Relaxed point defects in CuHg2InSe4 (Cm)

Each is one defect in a periodic cell, named by the atoms that it adds and removes. Nearby atoms may have rearranged, and its site needn't be the most stable one. Unless it was free, the lattice is the bulk crystal's, which may come from another functional.

One interstitial Ga atom (Cu6GaHg12In6Se24, charge +3), loosely relaxed in r2SCAN+rVV10:
49
Lattice="4.4582 -6.2945 6.46 4.4582 6.2945 6.46 -11.2025 -6.2945 6.376" pbc="T T T"
In -1.676 -2.131 2.99
Se -1.622 -4.258 4.593
Se -1.624 -0.003 4.596
Se 2.471 -2.212 5.241
Se -5.409 -4.151 5.424
Se 2.209 2.138 5.357
Hg 0.678 -0.443 5.719
Hg 0.664 -3.992 5.833
Cu -3.238 -4.221 6.439
Cu -3.253 -0.011 6.428
Se 4.63 -4.325 7.504
Se -2.955 -2.11 7.541
Se 4.653 0.036 7.486
Se -3.13 -6.316 7.612
Se 4.713 4.146 7.689
Se -7.332 -6.28 8.287
Se 0.51 0.18 8.267
Se 0.434 -4.268 8.4
Se -7.303 -2.181 8.817
Hg -8.679 -8.44 9.01
Hg -9.11 -4.505 9.126
Hg -0.837 -1.96 9.138
Hg -1.173 -6.307 9.322
Hg -1.138 2.152 9.311
In -5.006 -6.33 9.406
In 2.815 -4.244 9.364
In -4.731 -2.105 9.357
In 2.842 -0.013 9.351
Se -4.884 -4.209 11.011
Se 2.723 -2.117 10.969
Se -4.883 -0.03 11.029
Se -4.997 -8.425 11.063
Ga -7.664 -2.156 11.226
Se -0.909 -2.073 11.716
Se 6.726 -0.068 11.669
Hg -2.535 -8.381 11.923
Se -0.968 -6.318 11.896
Hg -2.446 -4.135 12.018
Hg -2.451 -0.005 12.079
Hg 4.909 -2.033 12.322
Cu -6.725 -4.11 12.618
Cu -6.744 -0.193 12.641
Cu -6.678 -8.433 12.859
Cu 1.157 -2.122 12.922
Se 1.357 -4.214 14.065
Se -2.809 -4.238 14.698
Se 4.886 -2.064 14.901
Hg -4.465 -6.163 15.371
In -0.512 -4.221 15.865

One interstitial Ga atom (Cu6GaHg12In6Se24, charge +2, atomic moments summing to 0.8 μB), relaxed in r2SCAN+rVV10:
49
Lattice="4.4582 -6.2945 6.46 4.4582 6.2945 6.46 -11.2025 -6.2945 6.376" pbc="T T T"
In -1.697 -2.126 3.007
Se -1.649 -4.25 4.606
Se -1.662 0.003 4.607
Se 2.438 -2.149 5.309
Se 2.249 2.057 5.318
Se -5.432 -4.164 5.374
Hg 0.705 -4.041 5.734
Hg 0.697 -0.284 5.682
Cu -3.288 -4.231 6.434
Cu -3.305 -0.005 6.433
Se 4.638 -4.3 7.547
Se -2.986 -2.114 7.532
Se 4.662 0.02 7.546
Se -3.136 -6.32 7.611
Se 4.704 4.152 7.735
Se -7.318 -6.32 8.278
Se 0.482 0.118 8.303
Se 0.439 -4.264 8.355
Hg -8.732 -8.436 9.092
Hg -9.003 -4.425 9.071
Hg -0.884 -2.029 9.149
Hg -1.129 -6.318 9.275
In -4.804 -2.115 9.316
Hg -1.107 2.153 9.262
In -5 -6.336 9.414
In 2.793 -4.228 9.383
In 2.816 -0.019 9.379
Se -4.91 -4.204 11.007
Se 2.767 -2.119 11.012
Se -4.906 -0.033 11.009
Se -4.994 -8.417 11.076
Ga -7.48 -2.153 11.202
Se -0.926 -2.09 11.726
Se 6.737 -0.006 11.724
Se -0.993 -6.33 11.846
Hg -2.466 -4.162 12.029
Hg -2.576 -8.4 12.134
Hg -2.47 -0.011 12.061
Hg 5.076 -2.095 12.217
Cu -6.725 -4.144 12.694
Cu -6.725 -0.156 12.693
Cu -6.675 -8.432 12.876
Cu 1.156 -2.119 12.908
Se 1.336 -4.208 14.066
Se -2.829 -4.216 14.714
Se 4.897 -2.078 14.838
Se -2.856 -8.447 15.012
Hg -4.458 -6.167 15.461
In -0.524 -4.2 15.873

One interstitial Ga atom (Cu12GaHg24In12Se48, charge +1), relaxed in r2SCAN+rVV10:
97
Lattice="6.7444 0 -12.836 3.3722 12.589 -6.418 15.6607 0 0.0841" pbc="T T T"
Se 10.302 10.487 -18.036
Se 18.156 12.577 -18.011
Se 21.764 10.484 -17.313
Se 13.959 12.567 -17.338
Hg 12.429 10.489 -16.512
Hg 20.291 12.587 -16.469
Hg 20.282 8.405 -16.447
In 16.269 8.381 -16.201
In 24.071 10.469 -16.164
In 16.286 12.538 -16.212
Se 8.465 4.191 -14.598
Se 8.483 8.389 -14.58
Se 16.307 10.465 -14.551
Se 8.412 12.577 -14.608
Se 16.322 6.301 -14.537
Se 12.51 6.29 -13.905
Se 20.347 8.392 -13.864
Se 12.528 10.475 -13.921
Se 20.33 12.566 -13.88
Se 20.343 4.196 -13.82
Hg 10.956 4.193 -13.666
Hg 18.805 2.094 -13.583
Hg 18.805 6.299 -13.582
Hg 10.962 8.378 -13.623
Hg 18.785 10.475 -13.583
Hg 10.819 12.393 -13.586
Cu 6.785 -0.001 -12.787
Cu 14.619 2.085 -12.76
Cu 6.802 4.189 -12.764
Cu 14.621 6.296 -12.76
Cu 6.787 8.379 -12.785
Cu 14.622 10.495 -12.75
Cu 6.756 12.577 -12.781
Se 6.97 2.089 -11.601
Se 14.811 4.192 -11.606
Se 6.969 6.291 -11.6
Se 14.784 8.396 -11.593
Se 6.932 10.482 -11.616
Se 18.409 2.091 -10.888
Se 10.579 4.193 -10.949
Se 18.407 6.302 -10.888
Se 10.587 8.409 -10.92
Se 18.391 10.502 -10.895
Se 10.566 12.587 -10.898
Hg 9.11 2.051 -10.071
Hg 16.942 4.197 -10.05
Hg 9.11 6.337 -10.071
Hg 16.92 8.4 -10.052
Hg 9.057 10.487 -10.087
Hg 16.907 12.584 -10.031
In 20.724 2.089 -9.752
In 12.939 4.194 -9.824
In 20.722 6.293 -9.753
In 12.914 8.434 -9.794
In 20.698 10.502 -9.746
Se 12.984 2.051 -8.165
Se 5.07 4.191 -8.187
Se 12.984 6.332 -8.163
Se 5.04 8.392 -8.191
Se 5.109 12.58 -8.163
Se 12.934 10.507 -8.134
Ga 10.635 4.191 -7.813
Se 16.967 4.196 -7.461
Se 16.958 8.415 -7.464
Se 9.154 10.496 -7.497
Se 9.013 2.006 -7.439
Se 9.019 6.377 -7.439
Hg 15.454 2.09 -7.174
Hg 15.455 6.303 -7.176
Hg 7.448 8.572 -7.171
Hg 15.412 10.507 -7.166
Hg 7.476 4.194 -7.129
Cu 3.4 4.189 -6.371
Cu 3.383 8.388 -6.364
Cu 11.229 2.1 -6.333
Cu 11.235 6.28 -6.32
Cu 11.25 10.477 -6.333
Se 11.408 0.004 -5.161
Se 3.573 2.091 -5.204
Se 3.573 6.289 -5.204
Se 11.411 8.381 -5.16
Se 11.49 4.19 -5.03
Se 15.057 2.057 -4.481
Se 7.216 4.194 -4.457
Se 15.058 6.34 -4.482
Se 7.198 8.388 -4.481
Hg 5.692 2.089 -3.659
Hg 5.692 6.302 -3.66
Hg 13.782 4.201 -3.561
In 9.523 0.004 -3.366
In 17.365 2.086 -3.31
In 9.53 4.192 -3.31
In 17.365 6.297 -3.31
Se 9.576 2.082 -1.701
Se 5.762 2.093 -1.068
Se 13.602 -0.001 -1.031
Hg 4.215 0.005 -0.788
